Relaxed structures from a DFT study of gaseous [Cu(iPr-amd)]2; name: (N,N'-diisopropylacetamidinato)copper dimer

They can include metastable forms and fragments. An ion may have rearranged or come apart. Learned potentials proposed many of the starting structures.

The neutral form of (Cu(iPr-amd))2 (16 C, 2 Cu, 34 H and 4 N atoms, singlet), relaxed in ωB97X-D3(BJ):
56
pbc="F F F"
Cu -0.859 0.533 0.684
C -3.933 0.552 0.665
C -3.345 1.044 -0.658
C -3.288 2.574 -0.701
N -2.009 0.472 -0.834
C -1.579 0.043 -2.016
C -2.458 0.204 -3.248
N -0.386 -0.532 -2.126
C 0.094 -1.08 -3.396
C 1.005 -0.076 -4.108
C 0.826 -2.397 -3.131
H -3.956 -0.548 0.694
H -4.957 0.932 0.808
H -3.323 0.898 1.517
H -4.026 0.694 -1.45
H -2.894 2.929 -1.666
H -2.612 2.944 0.088
H -4.284 3.022 -0.544
H -3.11 1.081 -3.164
H -1.856 0.332 -4.154
H -3.098 -0.682 -3.389
H -0.751 -1.322 -4.06
H 1.859 0.177 -3.459
H 1.395 -0.483 -5.055
H 0.467 0.861 -4.325
H 1.715 -2.23 -2.499
H 1.165 -2.856 -4.074
H 0.169 -3.107 -2.607
Cu 0.859 -0.534 -0.684
C 3.934 -0.561 -0.661
C 3.342 -1.052 0.66
C 3.279 -2.582 0.701
N 2.008 -0.475 0.835
C 1.579 -0.043 2.016
C 2.459 -0.204 3.247
N 0.387 0.534 2.125
C -0.091 1.088 3.393
C -1 0.087 4.112
C -0.824 2.403 3.124
H 3.962 0.539 -0.688
H 4.957 -0.945 -0.803
H 3.325 -0.903 -1.514
H 4.023 -0.706 1.454
H 2.881 -2.936 1.665
H 2.603 -2.948 -0.089
H 4.273 -3.033 0.546
H 3.097 -1.091 3.169
H 1.858 -0.315 4.157
H 3.113 0.673 3.377
H 0.755 1.333 4.054
H -1.856 -0.17 3.465
H -1.389 0.498 5.058
H -0.462 -0.849 4.332
H -1.714 2.233 2.495
H -1.161 2.866 4.065
H -0.169 3.111 2.595

The cation of (Cu(iPr-amd))2 (16 C, 2 Cu, 34 H and 4 N atoms, charge +1, doublet), relaxed in ωB97X-D3(BJ):
56
pbc="F F F"
Cu -0.605 1.063 0.085
C 0.457 -3.284 -1.596
C 0.705 -2.135 -2.573
C 2.15 -2.13 -3.073
N 0.371 -0.879 -1.883
C 0.004 0.238 -2.5
C 0.013 0.351 -4.004
N -0.356 1.277 -1.755
C -0.634 2.607 -2.317
C -2.134 2.798 -2.546
C -0.07 3.66 -1.363
H 1.132 -3.216 -0.72
H -0.584 -3.285 -1.237
H 0.662 -4.256 -2.066
H 0.022 -2.278 -3.426
H 2.396 -3.077 -3.578
H 2.848 -2.001 -2.229
H 2.329 -1.309 -3.783
H 0.892 0.933 -4.323
H -0.884 0.871 -4.365
H 0.065 -0.627 -4.492
H -0.108 2.717 -3.278
H -2.539 2.033 -3.225
H -2.683 2.723 -1.593
H -2.344 3.789 -2.978
H -0.565 3.605 -0.375
H 1.011 3.523 -1.216
H -0.245 4.675 -1.748
Cu 0.693 -0.862 -0.044
C -3.124 0.315 2.603
C -1.962 1.31 2.584
C -2.343 2.594 1.852
N -0.791 0.727 1.914
C 0.075 -0.065 2.539
C 0.058 -0.155 4.045
N 0.943 -0.746 1.805
C 2.066 -1.522 2.355
C 1.633 -2.946 2.705
C 3.192 -1.515 1.321
H -3.42 0.056 1.573
H -2.85 -0.618 3.117
H -4.001 0.742 3.115
H -1.699 1.581 3.619
H -3.221 3.07 2.31
H -2.62 2.377 0.801
H -1.515 3.32 1.861
H 0.189 0.844 4.485
H 0.84 -0.812 4.436
H -0.912 -0.543 4.386
H 2.449 -1.022 3.259
H 0.824 -2.95 3.45
H 1.261 -3.466 1.806
H 2.477 -3.526 3.109
H 2.878 -2.02 0.386
H 3.502 -0.488 1.075
H 4.07 -2.065 1.689

The cation of Cu(iPr-amd) (8 C, 1 Cu, 17 H and 2 N atoms, charge +1, doublet), relaxed in ωB97X-D3(BJ):
28
pbc="F F F"
Cu 0.376 -0.656 -2.114
C -1.771 2.306 -2.102
C -1.751 1.545 -0.78
C -3.066 0.795 -0.522
N -0.678 0.562 -0.829
C 0.054 0.202 0.231
C -0.119 0.729 1.627
N 0.987 -0.681 -0.146
C 1.981 -1.243 0.756
C 1.425 -2.565 1.305
C 3.28 -1.443 -0.019
H -0.815 2.821 -2.28
H -1.964 1.617 -2.94
H -2.57 3.062 -2.091
H -1.568 2.252 0.046
H -3.898 1.514 -0.5
H -3.049 0.257 0.438
H -3.257 0.067 -1.326
H 0.541 1.598 1.782
H -1.152 1.048 1.807
H 0.143 -0.034 2.37
H 2.157 -0.548 1.594
H 2.166 -3.022 1.977
H 0.492 -2.414 1.87
H 1.223 -3.268 0.482
H 3.126 -2.144 -0.855
H 4.054 -1.863 0.641
H 3.655 -0.49 -0.421

The anion of Cu(iPr-amd) (8 C, 1 Cu, 17 H and 2 N atoms, charge -1, doublet), relaxed in ωB97X-D3(BJ):
28
pbc="F F F"
Cu 1.176 2.881 1.589
C 0.141 0.609 3.422
C -0.348 0.39 1.99
C -1.817 0.801 1.839
N 0.502 1.123 1.059
C 0.551 0.643 -0.198
C 1.452 1.433 -1.141
N -0.122 -0.411 -0.584
C 0.042 -0.93 -1.925
C 1.121 -2.024 -1.957
C -1.301 -1.496 -2.4
H 1.192 0.296 3.526
H 0.085 1.678 3.695
H -0.472 0.037 4.142
H -0.281 -0.688 1.752
H -2.144 0.622 0.804
H -1.932 1.875 2.069
H -2.472 0.225 2.518
H 0.864 1.885 -1.957
H 2.216 0.785 -1.601
H 1.962 2.241 -0.598
H 0.338 -0.151 -2.658
H 1.235 -2.463 -2.966
H 0.85 -2.827 -1.252
H 2.096 -1.62 -1.642
H -1.231 -1.924 -3.417
H -2.067 -0.705 -2.403
H -1.639 -2.284 -1.707
